Relaxed structures: amorphous Sb56S25Te19

A learned potential made each cell by melting and quenching, and DFT then relaxed it at 0 K.

A cell of the glass, with its volume free (25 S, 56 Sb and 19 Te atoms), relaxed in r2SCAN+rVV10:
100
Lattice="14.6117 0 0 0 14.6117 0 0 0 14.6117" pbc="T T T"
Sb 13.64 13.594 0.058
Sb 2.877 4.915 0.546
S 2.721 8.315 0.487
Sb 12.059 8.209 0.691
Te 9.946 5.198 0.887
Sb 13.717 10.633 0.887
S 2.259 12.008 0.863
Te 5.975 4.079 1.114
Sb 13.415 2.24 1.519
Sb 4.602 9.484 1.54
Te 9.919 9.798 1.828
Sb 11.282 13.707 1.876
Sb 1.484 1.135 2.118
Sb 7.807 1.315 2.299
Sb 14.042 4.872 2.544
Sb 6.797 11.82 2.561
Sb 0.77 8.511 2.792
S 4.956 13.4 2.779
S 5.178 7.568 3.026
Sb 2.08 3.804 3.168
Sb 7.517 4.981 3.284
Sb 12.229 11.37 3.306
S 0.091 12.552 3.554
Sb 9.67 3.094 3.655
S 2.589 10.035 3.685
Sb 12.144 1.042 3.801
Te 8.774 13.646 3.81
Sb 5.353 1.585 3.896
Sb 8.198 7.68 4.016
S 1.921 6.703 4.194
Sb 0.221 0.201 4.572
Te 10.764 6.582 4.551
S 13.806 9.096 4.665
S 6.27 10.772 4.756
Sb 3.736 8.167 4.941
Te 5.671 4.129 5.276
Sb 4.737 12.633 5.381
Sb 0.43 11.021 5.69
Sb 6.705 0.06 5.949
Te 14.392 3.778 6.399
Sb 8.755 2.879 6.52
Sb 10.128 10.192 6.55
Te 12.569 12.151 6.627
Sb 7.317 6.95 6.699
Sb 3.053 0.89 6.895
Sb 9.872 5.605 7.099
S 10.785 1.519 7.227
Sb 0.128 6.649 7.212
S 7.87 9.155 7.505
S 9.119 12.144 7.738
Te 2.809 5.97 7.795
Te 1.38 13.462 7.793
S 0.565 9.353 8.05
Te 5.423 12.161 8.345
Sb 5.329 0.405 8.546
Sb 1.62 3.207 8.495
Sb 12.047 3.207 8.528
Te 11.388 8.546 8.537
Sb 2.804 9.464 9.075
Sb 10.754 13.362 9.135
S 5.537 3.591 9.463
Sb 13.248 10.408 9.525
Te 13.99 1.369 9.629
Sb 7.985 3.205 9.825
Sb 13.577 6.018 9.86
Sb 5.729 6.288 9.922
Sb 2.899 12.295 9.93
Te 8.579 5.968 10.308
Te 8.418 14.487 10.317
Sb 8.779 10.206 10.438
S 10.719 2.713 10.655
S 6.02 8.884 10.667
S 10.95 11.535 10.865
S 3.075 0.849 10.989
Sb 1.247 4.767 11.007
S 1.967 8.514 11.199
Sb 14.072 8.332 11.509
Sb 7.039 12.344 11.496
Te 0.402 12.522 11.774
Sb 4.173 2.874 11.973
Sb 14.289 2.657 12.18
S 4.986 5.845 12.248
Sb 11.795 4.113 12.395
S 3.898 11.169 12.631
Sb 8.109 2.662 12.699
Sb 4.723 8.355 12.684
Te 11.823 14.575 12.75
S 6.003 1.446 12.949
S 11.433 8.18 12.902
Sb 1.736 0.102 12.999
Sb 9.05 8.988 13.074
Sb 1.649 10.39 13.666
Sb 7.698 5.388 13.776
Sb 10.223 11.452 14.049
Sb 3.984 13.138 14.126
Te 7.992 13.106 14.103
S 2.833 2.652 14.184
Sb 10.862 2.153 14.373
Te 0.035 5.667 14.486
S 6.37 8.69 14.508

A cell of the glass, with its volume free (25 S, 56 Sb and 19 Te atoms), relaxed in r2SCAN+rVV10:
100
Lattice="14.6358 0 0 0 14.6358 0 0 0 14.6358" pbc="T T T"
S 7.41 13.479 0.002
Sb 11.007 8.398 0.09
Te 11.164 11.33 0.232
Te 0.154 10.211 0.422
Sb 1.029 12.934 0.414
Sb 5.465 2.698 0.643
Sb 3.864 0.281 0.653
Sb 9.612 13.701 1.148
S 7.754 5.746 1.152
S 4.407 7.224 1.16
S 7.318 9.463 1.27
S 2.168 4.548 1.459
Sb 5.086 10.617 1.748
Sb 0.473 2.798 1.841
Sb 5.989 13.434 2.06
Te 14.493 7.137 2.191
Te 7.812 1.912 2.362
S 10.485 7.914 2.392
Sb 6.531 7.408 2.506
Sb 9.162 4.53 2.784
Sb 13.218 4.738 2.954
Te 12.113 1.156 3.077
Sb 9.847 10.32 3.05
Sb 2.644 0.935 3.223
S 8.745 12.913 3.262
Sb 0.622 13.348 3.277
Te 4.693 3.92 3.429
Te 2.108 10.932 3.652
Te 12.222 11.217 4.398
S 0.5 4.137 4.584
Sb 2.651 6.265 4.645
Sb 14.063 8.551 4.596
Sb 6.439 2.328 4.924
Sb 10.992 13.765 4.992
Te 4.709 14.621 5.004
Te 8.04 5.225 5.212
S 8.654 9.496 5.165
Sb 14.038 1.301 5.32
S 4.537 7.897 5.268
Te 11.825 6.983 5.505
Sb 6.618 10.849 5.475
Sb 10.579 3.745 6.007
S 1.143 7.521 6.216
Sb 3.182 11.562 6.187
Sb 3.397 3.964 6.324
S 9.5 1.533 6.352
Sb 7.284 13.494 6.605
S 12.93 14.092 6.575
Sb 14.205 5.048 6.875
S 13.034 2.79 7.072
Sb 3.617 8.877 7.315
Sb 10.9 8.997 7.293
Sb 1.407 0.314 7.704
Te 9.736 12.632 7.718
Sb 5.321 5.586 7.85
Sb 0.881 12.112 7.872
Te 6.25 9.745 8.053
S 1.54 4.026 8.151
Sb 10.643 0.612 8.483
Sb 8.986 7.106 8.473
Sb 4.015 1.077 8.634
Sb 5.173 13.089 8.659
S 6.623 3.694 8.832
Sb 10.009 4.416 8.787
Te 13.248 9.239 9.032
Te 12.619 5.149 9.499
Sb 2.948 5.766 9.68
S 8.607 1.122 9.83
Sb 2.778 11.405 9.946
Sb 0.271 1.509 10.12
S 9.687 10.308 10.55
S 11.35 13.513 10.729
S 6.283 13.135 10.833
S 3.688 3.843 10.979
Sb 9.909 7.935 11.05
Sb 6.447 4.339 11.226
Sb 13.86 13.587 11.218
Sb 2.855 0.915 11.299
Sb 12.843 7.659 11.311
S 1.269 9.577 11.395
Sb 5.854 10.743 11.486
Te 4.61 7.652 11.621
S 2.202 13.078 11.646
S 8.998 4.874 11.83
Sb 9.405 0.003 11.853
Sb 13.352 3.743 12.391
Sb 13.714 10.409 12.404
Te 6.588 1.847 12.644
Te 0.723 5.794 12.599
Sb 8.495 10.935 12.654
S 10.924 1.753 12.789
Sb 8.339 8.183 13.516
Sb 2.6 8.942 13.469
Sb 2.791 4.141 13.709
Sb 0.419 1.842 13.78
Sb 9.422 3.463 13.75
Sb 5.097 5.905 13.837
Sb 4.147 11.395 13.752
Sb 13.299 14.238 14.035
Te 11.797 5.022 14.464

A cell of the glass, with its volume free (25 S, 56 Sb and 19 Te atoms), relaxed in r2SCAN+rVV10:
100
Lattice="14.5544 0 0 0 14.5544 0 0 0 14.5544" pbc="T T T"
Sb 1.631 0.317 0.227
Sb 8.867 13.219 0.266
S 5.653 1.196 0.699
S 5.081 8.187 0.675
Sb 0.465 11.578 0.657
Sb 13.375 3.831 0.939
S 9.75 7.073 0.889
S 2.884 11.058 0.947
Sb 7.161 3.085 1.272
Sb 0.788 7.616 1.303
Sb 4.398 5.826 1.427
Sb 6.763 11.58 1.416
Sb 11.576 8.738 1.541
Sb 10.947 2.384 1.594
S 14.452 9.734 2.24
S 3.601 3.125 2.356
Sb 8.515 0.423 2.502
Sb 8.224 7.759 2.835
Te 9.186 10.498 2.843
Te 12.403 13.493 2.812
Sb 14.453 2.222 3.142
Sb 1.736 4.439 3.154
Sb 5.977 13.833 3.208
S 9.958 3.865 3.294
Te 6.369 5.146 3.596
Sb 11.98 5.386 3.716
Te 1.988 13.447 3.855
Te 2.986 8.194 3.963
Sb 5.031 10.181 4.059
Sb 10.049 13.411 4.415
Sb 14.158 12.133 4.597
Te 14.386 7.073 4.794
Sb 9.95 6.869 5.111
Te 11.583 9.212 5.31
S 7.053 12.878 5.259
Sb 12.996 3.267 5.44
S 6.502 8.694 5.37
S 2.58 4.398 5.512
Sb 4.829 6.658 5.498
Te 4.611 1.527 5.806
S 10.531 0.776 5.942
Sb 8.618 2.343 6.041
Sb 1.912 0.795 6.232
Te 3.698 11.429 6.257
Sb 9.238 10.412 6.408
Sb 0.512 4.831 6.84
Sb 0.175 8.992 6.838
Sb 13.433 13.822 6.804
Sb 5.594 13.716 7.082
S 6.627 4.73 7.4
Te 10.328 3.917 7.638
Te 2.416 7.627 7.895
S 9.152 8.443 7.919
Sb 11.23 12.239 7.899
S 7.541 1.073 7.984
S 1.276 2.659 8.199
Sb 4.905 9.654 8.235
S 2.581 13.973 8.168
Sb 12.62 7.71 8.343
S 7.029 11.161 8.593
Sb 0.607 12.541 8.733
Sb 5.828 2.817 8.82
Sb 12.556 1.945 9.048
Sb 8.27 5.383 9.197
Sb 10.334 14.518 9.635
Te 12.277 10.279 9.681
S 3.613 4.874 9.921
S 3.545 10.741 9.943
Sb 8.793 9.415 10.186
Sb 5.989 12.572 10.367
Te 14.032 6.505 10.546
Sb 1.621 8.433 10.474
Sb 14.334 0.009 10.604
Sb 1.823 3.274 10.569
S 7.421 3.573 10.63
Te 6.463 7.731 10.583
S 8.254 13.159 11.223
Te 11.885 3.586 11.289
Sb 3.919 1.41 11.354
Sb 12.075 13.101 11.537
Te 10.234 7.196 11.586
Sb 3.548 6.536 11.773
Sb 2.409 13.693 12.243
Sb 5.45 10.489 12.268
Sb 10.118 1.687 12.396
Sb 12.828 9.09 12.688
Sb 7.151 0.104 12.973
S 0.436 10.435 13.007
Sb 7.948 7.441 13.277
Te 8.126 10.286 13.315
Sb 14.171 1.91 13.44
Te 1.827 5.197 13.632
Te 5.91 4.7 13.817
Sb 4.912 12.892 13.792
Sb 11.972 0.105 13.974
Sb 3.6 2.497 14.175
Sb 2.951 8.949 14.186
S 9.439 3.281 14.313
S 11.513 10.425 14.329
S 13.243 7.312 14.425

A cell of the glass, with its volume free (25 S, 56 Sb and 19 Te atoms), relaxed in r2SCAN+rVV10:
100
Lattice="14.4965 0 0 0 14.4965 0 0 0 14.4965" pbc="T T T"
S 11.604 2.867 0.217
Sb 13.147 6.129 0.232
Sb 13.106 13.671 0.168
Sb 4.869 9.53 0.298
Te 6.991 3.018 0.735
S 1.72 1.94 1.061
Sb 7.193 12.521 1.123
Te 2.764 12.645 1.117
Te 7.271 8.265 1.634
Sb 10.831 0.634 1.72
Sb 2.122 7.351 2.021
Te 10.929 6.969 2.074
Sb 3.875 1.84 2.186
Sb 13.56 10.65 2.239
Sb 1.881 10.254 2.279
Sb 0.706 14.45 2.345
Sb 5.538 5.701 2.403
Sb 9.084 10.763 2.441
Sb 13.675 3.639 2.489
Te 7.003 0.017 3.23
S 3.802 4.031 3.23
S 10.544 12.878 3.172
Sb 8.95 2.264 3.309
S 4.056 7.398 3.606
S 13.201 1.538 3.695
Sb 11.243 4.702 3.747
Sb 13.19 8.257 3.937
S 13.897 12.456 3.862
Te 5.038 11.971 4.278
S 7.227 5.484 4.477
Sb 7.085 9.786 4.482
Te 2.632 0.594 4.562
Te 0.832 4.777 4.641
S 9.3 8.003 4.886
Sb 2.806 10.195 4.999
Sb 9.013 13.464 5.062
S 9.923 1.196 5.389
Sb 6.402 3.427 5.479
Sb 11.122 9.719 5.511
S 0.533 8.701 5.789
Sb 1.134 12.485 5.831
Sb 12.989 5.786 5.898
Sb 0.025 1.973 6.001
Sb 5.481 7.269 6.409
S 7.861 10.528 6.738
Sb 9.741 6.605 6.871
Te 4.303 4.753 6.956
Sb 13.894 10.561 7.048
Te 13.005 14.164 7.213
Te 6.679 14.427 7.157
Te 12.183 3.313 7.28
Sb 5.758 11.728 7.261
S 7.984 3.387 7.451
S 11.308 8.404 7.591
Sb 3.58 1.324 7.807
Sb 3.622 9.041 8.021
S 1.444 2.43 8.302
Sb 1.928 6.686 8.308
Te 2.874 13.054 8.36
Te 7.432 7.202 8.587
Sb 9.042 0.327 8.775
S 9.873 12.478 8.903
Sb 6.834 4.426 9.379
Sb 0.969 10.435 9.49
Sb 0.003 0.009 9.629
Sb 13.497 3.998 9.887
Te 14.273 7.805 9.889
S 6.268 11.442 9.878
S 4.751 1.917 10.001
Sb 11.027 5.515 10.157
Te 3.583 5.936 10.517
Sb 5.203 9.257 10.544
Te 9.612 9.16 10.564
Sb 13.319 12.018 10.622
Sb 12.284 1.511 10.847
S 7.831 14.484 10.83
Sb 9.178 3.4 10.947
Sb 8.6 12.02 10.945
Sb 2.816 3.17 11.133
Sb 3.99 13.237 11.552
Sb 12.078 9.302 12.03
Sb 3.106 10.457 12.204
S 1.769 14.217 12.234
Te 6.864 6.384 12.475
Sb 1.625 7.358 12.485
Sb 6.025 1.851 12.746
Te 0.549 4.727 12.759
Sb 11.101 6.677 12.782
Sb 10.932 12.809 12.881
Sb 0.528 12.214 12.967
S 6.61 10.259 13.118
S 4.144 3.402 13.175
Sb 8.485 8.575 13.361
Sb 13.475 1.807 13.472
Sb 8.835 4.647 13.612
S 5.067 14.263 13.631
S 10.963 10.555 13.925
Sb 8.914 14.374 14.232
Sb 3.951 6.792 14.324
S 14.276 8.282 14.289

A cell of the glass, with its volume free (25 S, 56 Sb and 19 Te atoms), relaxed in r2SCAN+rVV10:
100
Lattice="14.5473 0 0 0 14.5473 0 0 0 14.5473" pbc="T T T"
Sb 1.019 11.55 0.024
Sb 7.858 9.227 0.16
S 10.503 11.828 0.237
Sb 5.34 2.275 0.369
Sb 13.072 8.329 0.378
Te 10.216 1.164 0.452
Sb 5.486 10.842 0.469
S 11.814 4.68 0.562
S 14.147 1.599 0.946
Te 3.21 13.581 1.044
Te 1.947 4.726 1.231
Te 8.177 5.567 1.488
Sb 8.337 13.722 1.521
Sb 5.127 7.57 1.703
Te 1.47 8.723 1.656
S 13.87 12.368 1.815
Sb 4.623 4.639 2.144
S 12.259 9.422 2.443
Te 6.959 1.474 2.514
Sb 10.393 4.281 2.622
Sb 0.313 14.455 2.68
Sb 8.794 9.85 2.956
Sb 13.57 6.092 3.155
Sb 3.621 9.444 3.362
Te 3.065 1.893 3.459
Te 6.725 11.711 3.626
Sb 11.175 13.091 3.634
Sb 7.26 7.444 3.67
Sb 4.193 13.846 3.67
S 12.666 0.462 3.818
S 11.174 6.324 3.758
Sb 14.298 9.841 3.751
Sb 14.005 3.429 4.48
Sb 9.385 0.463 4.905
S 14.4 7.567 4.966
Te 2.267 12.517 5.24
Sb 2.923 7.554 5.428
Sb 8.022 4.006 5.452
Sb 5.167 4.833 5.473
S 1.399 4.365 5.814
Te 12.337 11.649 5.789
Sb 10.692 9.298 5.937
Te 5.558 8.82 5.956
Sb 3.466 2.525 6.143
Sb 7.851 12.892 6.065
Te 11.889 3.835 6.335
Sb 8.822 6.59 6.489
Sb 5.557 0.132 6.567
Te 0.183 0.917 7.02
S 0.471 10.342 7.139
Sb 10.445 1.382 7.466
Sb 4.194 12.305 7.57
S 5.152 5.179 7.947
Sb 12.528 8.14 7.904
Sb 2.343 8.968 7.915
Sb 0.278 3.742 8.042
Sb 8.831 10.316 8.029
Sb 8.362 3.325 8.202
Sb 6.52 7.197 8.172
Sb 10.577 6.169 8.817
Sb 12.82 0.188 8.887
Sb 6.415 1.38 9.032
S 10.572 11.703 9.011
S 2.507 3.332 9.122
Sb 0.817 6.813 9.075
S 2.578 13.366 9.103
Sb 14.325 11.595 9.21
Te 8.63 14.205 9.3
S 13.151 2.385 9.944
Sb 12.074 9.989 10.118
Te 9.26 8.319 10.219
Te 6.16 11.786 10.189
Sb 4.851 9.218 10.444
S 1.34 10.351 10.647
Sb 1.63 1.595 10.695
S 7.324 5.634 10.734
Te 3.214 6.349 10.659
S 10.019 2.994 11.49
Sb 0.035 8.403 11.463
Sb 3.449 13.148 11.453
S 3.843 1.063 11.713
S 11.163 14.006 11.746
Sb 5.58 4.224 11.816
Te 12.649 5.588 11.782
Sb 6.799 7.69 12.091
Sb 9.114 0.827 12.22
Sb 12.379 2.796 12.294
S 0.946 3.276 12.436
Te 0.6 13.528 12.408
Sb 3.599 10.029 12.947
Sb 8.971 11.285 12.918
Sb 2.325 7.378 13.122
S 7.147 3.067 13.436
S 5.293 6.088 13.423
Sb 10.308 5.863 13.537
S 13.555 10.325 13.547
Sb 6.785 13.081 13.626
S 10.801 8.246 13.95
Sb 12.035 13.663 14.048
Sb 1.775 2.115 14.458

A cell of the glass, with its volume free (25 S, 56 Sb and 19 Te atoms), relaxed in r2SCAN+rVV10:
100
Lattice="14.5216 0 0 0 14.5216 0 0 0 14.5216" pbc="T T T"
S 7.794 9.087 0.118
S 1.521 13.77 0.135
Sb 0.682 9.006 0.22
Te 4.509 11.066 0.198
Sb 11.985 0.088 0.257
S 1.07 5.223 0.29
Te 11.684 7.373 0.489
Sb 10.963 10.238 0.564
S 3.254 2.263 0.869
Sb 6.939 6.938 1.254
Sb 9.987 4.583 1.612
Te 13.316 11.476 1.607
Sb 5.921 2.198 1.751
Sb 3.04 9.006 1.929
Sb 7.122 10.74 1.878
S 5.604 14.249 1.887
Sb 2.08 0.467 2.195
Sb 2.251 4.345 2.177
S 4.629 5.231 2.154
Sb 9.811 13.892 2.161
Te 14.327 2.151 2.481
Te 8.872 2.062 2.686
Sb 13.536 7.452 2.966
Te 9.766 10.456 3.096
S 11.93 4.006 3.229
Te 2.538 11.442 3.3
Sb 9.011 6.712 3.481
S 6.177 9.067 3.473
Te 1.694 7.153 3.983
Sb 12.955 10.057 4.096
S 11.409 13.9 4.128
S 4.791 2.175 4.535
Sb 4.8 5.988 4.507
Sb 14.277 0.126 4.693
Sb 7.415 4.694 4.789
Sb 11.968 5.847 4.836
Sb 3.863 14.449 5.149
Sb 0.277 4.503 5.388
Sb 1.019 10.127 5.375
Sb 5.808 10.501 5.449
Te 7.731 14.053 5.389
Sb 10.225 0.931 5.675
Sb 3.362 3.763 5.85
S 1.808 0.944 5.932
Te 9.58 8.329 6.263
Sb 8.616 11.089 6.307
Te 13.212 2.389 6.614
S 5.563 8.533 6.839
Te 0.084 12.438 6.921
Sb 11.847 11.554 6.967
Te 13.202 8.548 7.137
Sb 6.629 1.426 7.293
S 4.617 0.041 7.519
Sb 7.675 5.859 7.457
Sb 2.276 7.238 7.59
S 0.762 5.27 7.698
S 3.288 10.823 7.933
Sb 9.372 3.533 8.068
Te 10.991 14.105 8.085
Sb 5.391 4.326 8.519
Sb 12.092 4.51 8.557
Sb 7.201 11.924 8.697
Sb 10.604 7.848 8.862
Sb 5.276 9.813 9.083
Sb 14.437 0.947 9.177
Sb 0.568 8.902 9.245
Sb 2.604 2.293 9.269
Sb 2.884 12.638 9.587
Sb 3.876 6.402 9.833
Sb 11.209 10.525 9.767
Te 7.057 0.67 9.992
Te 8.061 7.654 10.162
Te 12.648 2.61 10.556
Sb 0.238 11.77 10.683
Sb 8.742 2.811 10.787
Te 2.125 4.493 10.999
Te 13.863 7.065 11.042
Sb 8.667 10.989 10.994
S 4.765 11.927 10.964
Sb 6.558 4.696 11.146
Sb 3.625 0.858 11.536
S 2.863 9.244 11.612
S 14.389 14.229 11.55
S 10.739 5.103 11.994
Sb 9.358 13.644 12.034
Sb 12.147 9.037 12.154
Sb 9.754 7.264 12.745
Sb 5.221 9.217 12.658
Sb 4.616 3.312 12.769
Sb 1.847 11.061 13.004
Sb 1.214 1.165 13.106
S 11.448 12.847 13.087
Sb 2.107 7.028 13.167
S 10.615 1.836 13.64
S 6.643 1.905 13.833
Sb 11.878 3.963 13.907
S 4.59 7.169 13.885
Sb 5.767 13.986 13.943
S 8.049 12.993 14.095
S 7.98 5.273 14.351
